Relaxed surfaces of PbLa3Sb4S12 (P1)

Miller indices refer to the conventional cell with roughly a = 11.6 Å, b = 4.0 Å, c = 10.9 Å, alpha = 89.3°, beta = 90.5°, gamma = 90.5°. A slab's termination, or an adsorbate's site, needn't be the most stable one. Unless it was free, the lattice is the bulk crystal's, which may come from another functional.

A (10-1) slab (6 La, 2 Pb, 24 S and 8 Sb atoms), relaxed in r2SCAN+rVV10 with the first 22 atoms held:
40
Lattice="3.9413 0 0 -0.0001 15.7558 0 0 0 32.6061" pbc="T T F"
S 3.933 13.379 12.091
S 1.974 4.299 12.373
S 0.012 7.554 13.106
S 1.968 0.262 13.551
Pb 3.904 2.613 13.614
La 0.031 10.53 13.689
Sb 3.78 14.341 14.351
S 2.027 12.431 14.862
Sb 2.157 6.956 14.997
S 2.01 9.35 15.569
S 2.004 3.888 15.734
S 0 6.756 16.872
S 0.024 1.236 17.039
Sb 3.938 3.653 17.44
S 0.004 13.995 17.547
Sb 2.108 12.193 17.996
La 1.985 8.132 18.639
La 1.998 0.153 18.849
S 0.005 10.329 18.811
S 2.013 3.084 19.486
S 0.009 6.432 20.005
S 1.991 13.108 20.287
S 1.973 12.6 8.929
S 3.938 8.812 9.11
S 0.015 5.392 9.571
Sb 3.917 11.157 9.947
Sb 1.973 3.628 10.067
S 0.011 1.408 10.596
La 1.982 7.418 10.791
La 1.979 15.079 10.846
S 1.989 10.15 11.68
S 0.031 0.633 20.928
Pb 3.903 11.346 21.377
S 1.987 9.067 21.464
La 0.043 3.54 21.65
Sb 3.641 7.278 22.281
Sb 1.996 15.69 22.803
S 2.044 5.4 22.854
S 2.01 2.241 23.433
S 0.025 14.638 24.032

A (10-1) slab (6 La, 2 Pb, 24 S and 8 Sb atoms), relaxed in r2SCAN+rVV10 with the first 17 atoms held:
40
Lattice="3.9413 0 0 -0.0001 15.7558 0 0 0 31.3331" pbc="T T F"
S 1.979 1.221 12.309
S 3.916 4.569 12.828
S 1.957 11.245 13.11
S 3.936 14.5 13.843
S 1.951 7.208 14.288
La 0.014 1.721 14.426
Pb 3.887 9.56 14.351
Sb 3.763 5.532 15.088
S 2.01 3.621 15.599
Sb 2.14 13.903 15.734
S 1.993 0.541 16.306
S 1.986 10.835 16.471
S 3.924 13.703 17.609
S 0.007 8.182 17.776
Sb 3.92 10.6 18.177
S 3.929 5.186 18.284
Sb 2.091 3.384 18.733
Sb 1.948 5.445 8.055
S 1.977 2.056 8.579
S 1.929 7.624 8.776
S 3.929 4.764 9.657
S 0.001 15.043 9.881
Sb 0.007 1.683 10.145
S 3.924 12.098 10.26
Sb 2.153 10.354 10.839
La 1.95 6.32 11.527
S 3.913 8.488 11.721
La 1.975 14 11.661
La 1.95 14.955 19.456
S 3.917 1.382 19.583
La 1.988 7.17 19.79
S 2.007 10.103 20.112
S 3.898 13.214 20.807
S 1.961 4.164 21.095
S 0.017 7.649 21.778
Pb 3.886 2.423 22.066
La 0.051 10.395 22.124
S 1.919 15.738 22.346
Sb 3.578 13.995 23.096
S 2.034 11.924 23.582

A (100) slab (3 La, 1 Pb, 12 S and 4 Sb atoms), relaxed in r2SCAN+rVV10 with the first 6 atoms held:
20
Lattice="3.9413 0 0 0.0171 10.5302 0 0 0 26.7052" pbc="T T F"
S 2.01 9.943 11.907
La 1.951 5.087 12.647
S 3.916 7.236 13.023
S 1.976 1.977 13.757
La 3.956 10.316 14.109
S 3.907 4.667 14.846
S 1.943 2.967 7.774
Pb 3.903 4.746 8.465
S 3.91 0.213 8.877
Sb 1.943 1.568 9.839
S 1.954 6.727 10.034
Sb 3.849 8.321 10.821
S 3.918 3.749 10.959
S 1.978 8.885 15.691
Sb 2.01 3.17 15.898
S 3.918 1.372 16.865
Sb 3.936 6.805 17.149
La 1.963 10.177 18.033
S 1.972 5.492 18.107
S 3.932 8.498 19.071

A (101) slab (6 La, 2 Pb, 24 S and 8 Sb atoms), relaxed in r2SCAN+rVV10 with the first 22 atoms held:
40
Lattice="3.9413 0 0 0.0341 15.9374 0 0 0 32.5277" pbc="T T F"
S 2.01 10.375 12.202
S 3.948 3.839 12.609
S 1.951 0.261 13.168
S 3.953 7.719 13.698
La 1.985 13.282 13.77
La 1.981 5.51 13.895
Sb 2.157 9.528 14.513
Sb 3.764 0.859 14.927
S 3.941 11.366 14.93
S 3.929 3.994 15.644
S 3.951 14.44 15.618
S 1.974 6.611 16.846
S 2.01 1.144 16.884
Sb 2.091 4.228 17.486
S 2.004 9.901 17.646
Sb 3.938 11.568 18.079
La 0.049 15.694 18.634
Pb 3.904 7.646 18.664
S 2.013 13.533 18.883
S 3.929 4.82 19.433
S 1.993 1.486 20.026
S 0.024 10.887 20.433
S 1.941 14.626 8.838
S 3.956 11.025 8.962
S 1.971 2.655 9.693
Sb 1.944 12.445 9.974
Sb 3.937 4.228 10.205
Pb 3.833 0.044 10.402
S 1.985 6.631 10.89
La 0.021 8.618 10.957
S 3.957 13.571 11.709
S 1.96 7.618 20.786
La 2.015 12.599 21.543
La 1.969 4.789 21.68
S 0.064 14.723 21.804
Sb 1.726 0.931 22.353
Sb 3.909 8.485 22.38
S 0.023 2.768 22.812
S 3.928 6.233 23.348
S 1.967 9.894 23.39

A (10-1) slab (12 La, 4 Pb, 48 S and 16 Sb atoms), relaxed in r2SCAN+rVV10 with the first 40 atoms held:
80
Lattice="7.8826 0 0 -0.0001 15.7558 0 0 0 32.0399" pbc="T T F"
S 1.979 1.221 12.309
S 5.92 1.221 12.309
S 3.916 4.569 12.828
S 7.858 4.569 12.828
S 1.957 11.245 13.11
S 5.898 11.245 13.11
S 3.936 14.5 13.843
S 7.877 14.5 13.843
S 1.951 7.208 14.288
S 5.893 7.208 14.288
La 0.014 1.721 14.426
La 3.956 1.721 14.426
Pb 3.887 9.56 14.351
Pb 7.828 9.56 14.351
Sb 3.763 5.532 15.088
Sb 7.705 5.532 15.088
S 2.01 3.621 15.599
S 5.951 3.621 15.599
Sb 2.14 13.903 15.734
Sb 6.081 13.903 15.734
S 1.993 0.541 16.306
S 5.935 0.541 16.306
S 1.986 10.835 16.471
S 5.928 10.835 16.471
S 3.924 13.703 17.609
S 7.866 13.703 17.609
S 0.007 8.182 17.776
S 3.948 8.182 17.776
Sb 3.92 10.6 18.177
Sb 7.862 10.6 18.177
S 3.929 5.186 18.284
S 7.87 5.186 18.284
Sb 2.091 3.384 18.733
Sb 6.032 3.384 18.733
La 1.968 15.079 19.376
La 5.909 15.079 19.376
S 3.929 1.52 19.548
S 7.871 1.52 19.548
La 1.981 7.1 19.586
La 5.922 7.1 19.586
Sb 2.177 4.681 8.012
S 2.034 2.218 8.484
S 5.883 2.276 8.669
S 1.311 7.329 8.79
S 0.161 5.642 9.228
S 3.849 5.024 9.706
S 3.943 15.217 9.864
S 7.845 15.237 9.872
Sb 3.938 1.878 10.159
S 0.058 12.173 10.269
S 3.847 12.188 10.262
Sb 7.656 1.828 10.38
Sb 1.945 10.557 10.779
Sb 5.909 10.249 10.891
La 1.957 6.352 11.499
La 5.883 6.225 11.576
S 4.044 8.463 11.605
La 5.9 14.039 11.62
La 1.963 14.119 11.618
S 7.733 8.494 11.682
S 5.957 10.031 20.196
S 1.99 9.912 20.32
S 3.895 13.327 20.759
S 7.852 13.352 20.787
S 5.905 4.248 21.081
S 1.958 4.25 21.067
S 4.016 7.467 21.827
S 7.859 7.498 21.812
Pb 3.852 2.482 22.085
Pb 7.839 2.484 22.079
S 1.962 0.191 22.206
S 5.859 0.186 22.247
La 4.048 10.469 22.226
La 7.853 10.543 22.252
Sb 3.609 14.103 23.046
Sb 7.521 14.24 23.04
Sb 5.953 7.018 23.293
S 2.066 12.06 23.573
S 5.908 12.371 23.56
S 5.956 9.268 24.142
